Relaxed structures: Fm-3m Cs2TeBr6(111) on P-3m1 CaCd2As2(0001)

1 cell of Cs2TeBr6(111) on 3 of CaCd2As2(0001), with [1-10] along [1-100]; the film is strained by −1.0% and −1.0% in the plane and +0.8% along its normal. The learned potential PET-MAD placed the film on the substrate, for up to three pairs of terminations. DFT then relaxed up to 6 Å on each side of the interface, with the rest of the substrate held and the rest of the film rigid, and the same atoms of each slab alone.

The interface (24 As, 18 Br, 12 Ca, 24 Cd, 6 Cs and 3 Te atoms), relaxed in r2SCAN+rVV10:
87
Lattice="0 7.617 0 -6.5965 -3.8085 0 0 0 60.48" pbc="T T F"
Cd -4.399 -2.537 7.774
Cd -2.201 1.271 7.774
Cd -0.002 5.08 7.774
As -2.203 -1.268 8.344
As -4.402 2.54 8.344
As -0.004 2.54 8.344
Ca -6.595 -3.804 10.148
Ca -4.396 0.005 10.148
Ca -2.197 3.813 10.148
As -4.398 -2.539 11.83
As -2.2 1.27 11.83
As -0.001 5.078 11.83
Cd -2.199 -1.269 12.741
Cd -4.398 2.539 12.741
Cd 0 2.539 12.741
Cd -4.398 -2.539 14.648
Cd -2.199 1.27 14.648
Cd 0 5.078 14.648
As -2.199 -1.269 15.585
As -4.398 2.539 15.585
As 0 2.539 15.585
Ca -4.398 0 17.272
Ca 0 0 17.272
Ca -2.199 3.809 17.272
As -4.398 -2.539 18.958
As -2.199 1.27 18.958
As 0 5.078 18.958
Cd -2.199 -1.269 19.896
Cd -4.398 2.539 19.896
Cd 0 2.539 19.896
Cd -4.398 -2.539 21.803
Cd -2.199 1.27 21.803
Cd 0 5.078 21.803
As -2.199 -1.269 22.74
As -4.398 2.539 22.74
As 0 2.539 22.74
Ca -4.398 0 24.427
Ca 0 0 24.427
Ca -2.199 3.809 24.427
As -4.398 -2.539 26.113
As -2.199 1.27 26.113
As 0 5.078 26.113
Cd -2.199 -1.269 27.051
Cd -4.398 2.539 27.051
Cd 0 2.539 27.051
Cd -4.398 -2.539 28.958
Cd -2.199 1.27 28.958
Cd 0 5.078 28.958
As -6.596 -1.271 29.873
As -2.202 -1.27 29.873
As -4.398 2.541 29.873
Ca -4.384 0.007 31.568
Ca -0.017 0.008 31.569
Ca -2.201 3.789 31.568
As -0.002 5.076 33.161
As -4.4 5.075 33.307
As -2.201 1.267 33.474
Cd -6.567 -1.214 34.019
Cd -4.466 2.537 34.019
Cd -2.169 6.288 34.018
Br -5.531 -0.736 36.816
Br -5.408 3.164 36.822
Br -2.255 5.136 36.816
Cs -2.199 1.251 37.188
Te -0.003 5.056 38.407
Br -4.411 1.198 40.044
Br -1.132 3.184 40.043
Br -1.061 6.969 40.046
Cs -4.401 5.052 40.085
Br -3.3 -0.654 43.191
Br -0.013 1.237 43.188
Br -3.291 3.142 43.189
Cs -0.001 5.05 43.168
Te -4.402 5.049 44.762
Br -5.509 -0.654 46.337
Br -5.503 3.134 46.334
Br -2.19 5.054 46.332
Cs -2.202 1.241 46.354
Br -4.397 1.241 49.533
Br -1.107 3.143 49.538
Cs -4.393 5.054 49.482
Br -1.099 6.968 49.533
Te -2.199 1.244 51.143
Cs -6.596 1.247 52.557
Br -6.572 -2.559 52.681
Br -3.313 -0.681 52.687
Br -3.31 3.172 52.686

The strained slab of Fm-3m Cs2TeBr6(111) alone (18 Br, 6 Cs and 3 Te atoms), relaxed in r2SCAN+rVV10:
27
Lattice="0 7.617 0 -6.5965 -3.8085 0 0 0 30.24" pbc="T T F"
Br -5.483 -0.7 7.211
Br -5.484 3.159 7.217
Br -2.23 5.036 7.215
Cs -2.199 1.227 7.375
Te -0.001 5.035 8.747
Br -4.4 1.226 10.364
Br -1.097 3.13 10.364
Cs -4.398 5.033 10.403
Br -1.099 6.935 10.368
Br -0.012 1.219 13.547
Br -3.29 3.125 13.548
Cs 0 5.032 13.528
Br -3.299 -0.672 13.55
Te -4.401 5.032 15.121
Br -5.508 -0.672 16.696
Cs -2.201 1.224 16.713
Br -5.501 3.116 16.693
Br -2.189 5.037 16.691
Cs -4.392 5.037 19.842
Br -4.396 1.224 19.892
Br -1.106 3.126 19.897
Br -1.098 6.951 19.893
Te -2.198 1.226 21.503
Cs -6.595 1.229 22.916
Br -6.571 -2.576 23.04
Br -3.312 -0.698 23.046
Br -3.309 3.154 23.045
